Relaxed surfaces of SrIrGa3 (I4mm)

Miller indices refer to the conventional cell with roughly a = 4.4 Å, c = 10.4 Å. A slab's termination, or an adsorbate's site, needn't be the most stable one. Unless it was free, the lattice is the bulk crystal's, which may come from another functional.

A (001) slab (6 Ga, 2 Ir and 2 Sr atoms), relaxed in RPBE with the first 5 atoms held:
10
Lattice="4.4955 0 0 0 4.4955 0 0 0 24.4215" pbc="T T F"
Ir 0 0 10.178
Ga 2.248 0 11.355
Ga 0 2.248 11.355
Ga 2.248 2.248 13.067
Sr 0 0 14.102
Ga 0 0 7.806
Sr 2.248 2.248 8.879
Ir 2.248 2.248 15.686
Ga 2.248 0 16.572
Ga 0 2.248 16.572

A (001) slab (6 Ga, 2 Ir and 2 Sr atoms), relaxed in RPBE with the first 6 atoms held:
10
Lattice="4.4955 0 0 0 4.4955 0 0 0 24.4215" pbc="T T F"
Ga 0 0 6.556
Sr 2.248 2.248 7.629
Ir 0 0 8.928
Ga 2.248 0 10.105
Ga 0 2.248 10.105
Ga 2.248 2.248 11.817
Sr 0 0 12.679
Ir 2.248 2.248 14.375
Ga 2.248 0 15.232
Ga 0 2.248 15.232

A (001) slab (6 Ga, 2 Ir and 2 Sr atoms), relaxed in RPBE with the first 7 atoms held:
10
Lattice="4.4955 0 0 0 4.4955 0 0 0 24.4215" pbc="T T F"
Ga 2.248 0 6.6
Ga 0 2.248 6.6
Ir 2.248 2.248 7.485
Sr 0 0 9.07
Ga 2.248 2.248 10.105
Ga 2.248 0 11.817
Ga 0 2.248 11.817
Ir 0 0 13.075
Sr 2.248 2.248 14.298
Ga 0 0 15.446

A (001) slab with H added as an adsorbate (12 Ga, 1 H, 4 Ir and 4 Sr atoms), relaxed in RPBE with the first 14 atoms held:
21
Lattice="4.4955 4.4955 0 -4.4955 4.4955 0 0 0 24.4215" pbc="T T F"
Ga 0 2.248 6.6
Ga -2.248 4.496 6.6
Ga 2.248 4.496 6.6
Ga 0 6.743 6.6
Ir -2.248 2.248 7.485
Ir 2.248 2.248 7.485
Sr 0 0 9.07
Sr 0 4.496 9.07
Ga -2.248 2.248 10.105
Ga 2.248 2.248 10.105
Ga 0 2.248 11.817
Ga -2.248 4.496 11.817
Ga 2.248 4.496 11.817
Ga 0 6.743 11.817
Ir -4.476 4.496 12.994
Ir -0.031 4.496 13.029
Sr 2.215 2.286 14.377
Sr 2.215 6.705 14.377
Ga -0.014 4.496 15.419
Ga 4.396 4.496 15.436
H 2.619 4.496 15.836

A (001) slab with H added as an adsorbate (12 Ga, 1 H, 4 Ir and 4 Sr atoms), relaxed in RPBE with the first 14 atoms held:
21
Lattice="4.4955 4.4955 0 -4.4955 4.4955 0 0 0 24.4215" pbc="T T F"
Ga 0 2.248 6.6
Ga -2.248 4.496 6.6
Ga 2.248 4.496 6.6
Ga 0 6.743 6.6
Ir -2.248 2.248 7.485
Ir 2.248 2.248 7.485
Sr 0 0 9.07
Sr 0 4.496 9.07
Ga -2.248 2.248 10.105
Ga 2.248 2.248 10.105
Ga 0 2.248 11.817
Ga -2.248 4.496 11.817
Ga 2.248 4.496 11.817
Ga 0 6.743 11.817
Ir 4.481 4.481 13.033
Ir -0.007 4.489 13.059
Sr 2.212 6.708 14.269
Sr 2.224 2.224 14.412
Ga -0.108 4.387 15.43
Ga 4.468 4.468 15.474
H 3.408 3.408 16.275
